Relaxed structures: P4/mmm NbIr(110) on Fm-3m TiC(100)

5 cells of NbIr(110) on 8 of TiC(100), with [2-21] along [001]; the film is strained by +0.3% and −4.1% in the plane and +2.9% along its normal. The learned potential PET-MAD placed the film on the substrate, for up to three pairs of terminations. DFT then relaxed up to 6 Å on each side of the interface, with the rest of the substrate held and the rest of the film rigid, and the same atoms of each slab alone.

The interface (48 C, 30 Ir, 30 Nb and 48 Ti atoms), relaxed in r2SCAN+rVV10:
156
Lattice="6.1178 6.1178 0 -6.1178 6.1178 0 0 0 38.4" pbc="T T F"
C -0.001 0 7.507
C -3.06 3.059 7.507
C -0.001 3.059 7.507
C 3.058 3.059 7.507
C -3.06 6.118 7.507
C -0.001 6.118 7.507
C 3.058 6.118 7.507
C -0.001 9.177 7.507
Ti -1.531 1.53 7.608
Ti 1.528 1.53 7.608
Ti -4.59 4.589 7.608
Ti -1.531 4.589 7.608
Ti 1.528 4.589 7.608
Ti 4.587 4.589 7.608
Ti -1.531 7.648 7.608
Ti 1.528 7.648 7.608
Ti -0.001 0.002 9.697
C 1.528 1.529 9.681
Ti -3.06 3.061 9.697
Ti -0.001 3.061 9.697
Ti 3.058 3.061 9.697
C -1.531 4.588 9.681
C 1.528 4.588 9.681
C 4.587 4.588 9.681
Ti -3.06 6.12 9.697
Ti -0.001 6.12 9.697
Ti 3.058 6.12 9.697
C -1.531 7.647 9.681
C 1.528 7.647 9.681
C 4.587 7.647 9.681
Ti -0.001 9.178 9.697
C 1.528 10.706 9.681
C 0 -0.001 11.834
Ti -1.53 1.532 11.841
Ti 1.528 1.532 11.841
C -3.059 3.058 11.834
C 0 3.058 11.834
C 3.059 3.058 11.834
Ti -4.589 4.591 11.841
Ti -1.53 4.591 11.841
Ti 1.528 4.591 11.841
Ti 4.587 4.591 11.841
C -3.059 6.117 11.834
C 0 6.117 11.834
C 3.058 6.117 11.834
Ti -1.53 7.65 11.841
Ti 1.528 7.649 11.841
C 0 9.176 11.834
Ti 0.007 0.009 13.978
C 1.529 1.531 13.995
Ti 0.007 3.054 13.976
Ti 3.05 3.052 13.978
C -4.59 4.589 14.011
C -1.53 4.589 14.014
C 1.529 4.59 14.011
C 4.588 4.589 14.015
Ti -3.067 6.125 13.976
Ti 0.007 6.127 13.98
Ti 3.047 6.125 13.981
C -1.528 7.648 14.014
C 1.529 7.648 14.013
C 4.585 7.649 14.014
Ti 0.01 9.172 13.981
Ti 3.05 9.169 13.98
Ti -1.53 4.589 16.036
Ti 4.588 4.589 16.036
Ti 1.529 1.53 16.118
Ti 1.532 4.59 16.123
Ti -1.525 7.65 16.114
Ti 1.529 7.648 16.141
Ti 4.583 7.646 16.114
Ti 1.526 10.706 16.123
C -3.059 3.076 16.183
C -0.019 3.065 16.164
C 3.068 3.074 16.165
C -3.041 6.113 16.164
C -0.002 6.102 16.183
C 3.077 6.117 16.181
C -0.019 9.179 16.181
C -0.011 12.222 16.165
Ti -0.002 2.998 18.219
Ti 2.985 3.058 18.223
Ti -6.046 6.12 18.223
Ti 0.107 6.078 18.239
Ti -3.058 6.181 18.219
Ti 2.951 9.219 18.239
C 1.529 1.53 18.3
Ti 3.085 6.213 18.254
C 1.529 7.648 18.343
Ti -0.027 9.084 18.254
C -4.598 4.607 18.502
C 1.538 4.571 18.503
C -1.524 1.528 18.571
C -1.535 7.651 18.572
C -1.53 4.589 19.132
C 4.588 4.589 19.138
Ir 1.529 7.648 20.407
Nb 1.529 1.53 20.487
Nb -2.006 2.647 20.544
Ir 0.2 4.049 20.539
Nb 2.591 5.018 20.521
Ir -3.259 5.129 20.54
Ir 5.034 6.349 20.491
Nb -1.054 6.531 20.544
Ir -1.975 8.947 20.491
Nb 0.467 10.278 20.521
Ir -0.305 2.118 22.513
Ir -2.755 7.06 22.513
Nb 2.146 3.385 22.563
Ir 4.588 4.589 22.553
Nb -5.205 5.793 22.563
Ir 0.869 5.87 22.558
Ir 2.189 9.426 22.558
Nb -1.53 4.589 22.718
Nb 3.312 6.986 22.651
Nb -0.254 8.309 22.65
Nb 1.529 1.53 24.602
Ir 0.315 3.97 24.647
Ir -3.374 5.208 24.647
Nb 2.749 5.188 24.643
Ir 5.199 6.429 24.642
Ir -2.141 8.866 24.642
Nb 0.31 10.107 24.643
Nb -2.14 2.742 24.68
Nb -0.919 6.436 24.68
Ir 1.529 7.648 24.673
Ir -0.306 2.141 26.722
Nb 2.141 3.366 26.727
Nb -1.53 4.59 26.727
Ir 4.588 4.588 26.722
Nb -5.201 5.814 26.727
Ir 0.917 5.811 26.722
Ir -2.753 7.035 26.722
Nb 3.364 7.037 26.727
Nb -0.306 8.261 26.727
Ir 2.141 9.482 26.722
Nb 1.532 1.532 28.8
Nb -2.139 2.756 28.8
Ir 0.303 3.978 28.804
Ir -3.368 5.202 28.804
Nb 2.756 5.203 28.8
Nb -0.915 6.427 28.8
Ir 5.197 6.425 28.804
Ir 1.527 7.649 28.804
Ir -2.144 8.872 28.804
Nb 0.309 10.097 28.8
Ir -0.302 2.14 30.804
Ir 0.922 5.811 30.804
Ir -2.749 7.035 30.804
Ir 2.145 9.482 30.804
Ir -1.525 10.705 30.804
Nb 2.144 3.369 30.926
Nb -1.527 4.592 30.926
Nb -5.197 5.816 30.926
Nb 3.368 7.039 30.926
Nb -0.303 8.263 30.926

The strained slab of P4/mmm NbIr(110) alone (30 Ir and 30 Nb atoms), relaxed in r2SCAN+rVV10:
60
Lattice="6.1178 6.1178 0 -6.1178 6.1178 0 0 0 24" pbc="T T F"
Nb -1.977 2.801 6.744
Nb -0.677 6.392 6.733
Nb -4.459 7.654 6.733
Nb 2.969 5.147 6.759
Nb 0.475 10.12 6.772
Ir 0.258 3.967 6.93
Ir -3.431 5.218 6.927
Ir 5.122 6.471 6.927
Ir 1.477 7.684 6.93
Ir -2.211 8.834 6.93
Ir -0.318 2.151 8.91
Nb 2.119 3.38 8.942
Nb -1.548 4.638 8.942
Ir 0.935 5.807 8.891
Nb -5.225 5.869 8.941
Ir -2.743 7.023 8.901
Nb 3.338 7.08 8.941
Nb -0.329 8.289 8.934
Ir 2.144 9.494 8.905
Ir -1.527 10.706 8.891
Nb -2.137 2.756 10.986
Ir 0.3 3.98 10.971
Ir -3.372 5.202 10.976
Nb 2.759 5.19 10.977
Nb -0.907 6.419 10.975
Ir 5.185 6.426 10.969
Nb -4.582 7.641 10.977
Ir 1.522 7.65 10.968
Ir -2.145 8.872 10.97
Nb 0.313 10.097 10.976
Ir -0.304 2.138 13.046
Ir 0.919 5.808 13.046
Ir -2.751 7.032 13.046
Ir 2.143 9.479 13.046
Ir -1.528 10.703 13.046
Nb 2.143 3.363 13.051
Nb -1.528 4.587 13.051
Nb -5.199 5.811 13.051
Nb 3.366 7.034 13.051
Nb -0.304 8.258 13.051
Nb -2.136 2.753 15.123
Ir 0.305 3.975 15.127
Ir -3.366 5.199 15.127
Nb 2.758 5.2 15.123
Nb -0.913 6.424 15.123
Ir 5.199 6.422 15.127
Nb -4.584 7.647 15.123
Ir 1.529 7.646 15.127
Ir -2.142 8.869 15.127
Nb 0.311 10.094 15.123
Ir -0.3 2.137 17.127
Ir 0.924 5.808 17.127
Ir -2.747 7.032 17.127
Ir 2.147 9.479 17.127
Ir -1.523 10.702 17.127
Nb 2.146 3.365 17.249
Nb -1.525 4.589 17.249
Nb -5.195 5.813 17.249
Nb 3.369 7.036 17.249
Nb -0.301 8.26 17.249
